Relaxed surfaces of NaGaH4 (Cmcm)

Miller indices refer to the conventional cell with roughly a = 7.0 Å, b = 6.4 Å, c = 7.0 Å. A slab's termination, or an adsorbate's site, needn't be the most stable one. Unless it was free, the lattice is the bulk crystal's, which may come from another functional.

A (100) slab (6 Ga, 24 H and 6 Na atoms), relaxed in r2SCAN:
36
Lattice="6.3382 0 0 0 7.0449 0 0 0 24.3675" pbc="T T F"
H 6.274 1.761 7.462
H 0.064 5.284 7.462
H 1.977 0.508 8.54
H 1.977 3.014 8.54
H 4.361 4.031 8.54
H 4.361 6.537 8.54
Ga 1.003 1.761 8.611
Ga 5.335 5.284 8.611
Na 4.229 1.761 8.78
Na 2.109 5.284 8.78
H 0.229 1.761 10.002
H 6.11 5.284 10.002
H 3.244 1.761 10.908
H 3.094 5.284 10.908
H 5.129 0.499 12.184
Na 1.007 1.761 12.184
Ga 4.183 1.761 12.184
H 5.129 3.024 12.184
H 1.209 4.021 12.184
Ga 2.155 5.284 12.184
Na 5.331 5.284 12.184
H 1.209 6.546 12.184
H 3.244 1.761 13.459
H 3.094 5.284 13.459
H 0.229 1.761 14.366
H 6.11 5.284 14.366
Na 4.229 1.761 15.588
Na 2.109 5.284 15.588
H 1.977 0.508 15.827
Ga 1.003 1.761 15.756
H 1.977 3.014 15.827
H 4.361 4.031 15.827
Ga 5.335 5.284 15.756
H 4.361 6.537 15.827
H 6.274 1.761 16.906
H 0.064 5.284 16.906

A (010) slab (8 Ga, 32 H and 8 Na atoms), relaxed in r2SCAN:
48
Lattice="6.9901 0 0 0 7.0449 0 0 0 27.3664" pbc="T T F"
H 1.324 1.761 7.416
H 5.666 1.761 7.416
Ga 0 1.761 8.271
Na 3.495 1.761 8.414
H 3.495 4 8.456
H 3.495 6.568 8.456
H 0 0.498 9.255
H 0 3.025 9.255
Ga 3.495 5.284 9.364
Na 0 5.284 9.698
H 2.234 5.284 10.338
H 4.756 5.284 10.338
H 2.22 1.761 10.604
H 4.77 1.761 10.604
Na 0 1.761 11.424
Ga 3.495 1.761 11.543
H 0 4.025 11.78
H 0 6.543 11.78
H 3.495 0.498 12.491
H 3.495 3.024 12.491
Na 3.495 5.284 12.628
Ga 0 5.284 12.743
H 1.286 1.761 13.709
H 5.704 1.761 13.709
H 1.286 5.284 13.658
H 5.704 5.284 13.658
Ga 0 1.761 14.623
Na 3.495 1.761 14.738
H 3.495 4.021 14.875
H 3.495 6.547 14.875
H 0 0.502 15.587
H 0 3.02 15.587
Ga 3.495 5.284 15.823
Na 0 5.284 15.943
H 2.22 5.284 16.762
H 4.77 5.284 16.762
H 2.234 1.761 17.028
H 4.756 1.761 17.028
Na 0 1.761 17.668
Ga 3.495 1.761 18.002
H 0 4.02 18.111
H 0 6.547 18.111
H 3.495 0.477 18.91
H 3.495 3.045 18.91
Na 3.495 5.284 18.953
Ga 0 5.284 19.096
H 1.324 5.284 19.95
H 5.666 5.284 19.95

A (001) slab (4 Ga, 16 H and 4 Na atoms), relaxed in r2SCAN:
24
Lattice="4.7179 0 0 -0.4604 4.6954 0 0 0 27.912" pbc="T T F"
H 2.881 3.178 7.384
H 3.71 0.781 8.59
H 0.415 3.768 8.59
Ga 3.551 3.916 8.6
Na 1.471 1.623 8.717
H 2.971 3.277 9.932
H 1.308 1.443 10.943
Ga 0.666 0.735 12.204
H 3.811 0.906 12.201
Na 2.788 3.075 12.186
H 0.53 3.882 12.201
H 1.309 1.444 13.463
H 2.948 3.252 14.449
H 3.728 0.814 15.711
Na 1.47 1.621 15.726
H 0.446 3.79 15.711
Ga 3.591 3.961 15.708
H 2.949 3.253 16.969
H 1.286 1.419 17.98
Na 2.786 3.073 19.195
Ga 0.707 0.779 19.312
H 3.842 0.927 19.322
H 0.548 3.914 19.322
H 1.376 1.518 20.528

A (201) slab (8 Ga, 32 H and 8 Na atoms), relaxed in r2SCAN:
48
Lattice="6.3382 0 0 -3.1691 7.8642 0 0 0 28.0692" pbc="T T F"
H 3.04 6.699 7.418
H -1.064 5.348 7.864
Ga -2.159 6.325 8.447
Na 1.004 6.379 8.671
H -1.365 7.618 8.935
H 0.06 2.297 9.078
H 4.353 0.655 9.321
H 3.433 5.69 9.706
Ga 5.326 1.684 10.046
Na 2.094 1.552 10.241
H 4.341 2.77 10.649
H 0.113 5.424 10.574
H 1.958 3.664 11.092
H -0.243 0.949 11.23
Na 4.189 4.781 11.648
Ga 1.025 4.784 11.701
H 3.103 0.57 12.095
H 1.986 5.876 12.315
H -1.954 6.773 12.748
H 0.067 4.182 12.806
Na 5.345 0.08 13.237
Ga 2.163 0.061 13.266
H 3.247 3.743 13.629
H 1.21 1.229 13.745
H 5.128 2.073 14.324
H -0.078 7.423 14.44
Na 0.993 3.222 14.832
Ga 4.176 3.241 14.803
H -1.215 4.393 15.321
H 3.103 6.985 15.263
H 1.183 5.291 15.754
H 3.235 2.732 15.974
Na -1.02 6.385 16.421
Ga 2.144 6.383 16.368
H 0.243 2.353 16.839
H 1.211 7.502 16.977
H 1.997 0.532 17.42
H 3.057 5.742 17.495
Na 4.244 1.75 17.828
Ga 1.012 1.618 18.023
H -0.263 5.476 18.363
H 1.985 2.647 18.748
H -0.06 1.005 18.991
H 4.534 3.548 19.134
Na 2.165 4.787 19.399
Ga -1.01 4.841 19.622
H -2.105 5.819 20.206
H 0.13 4.467 20.652
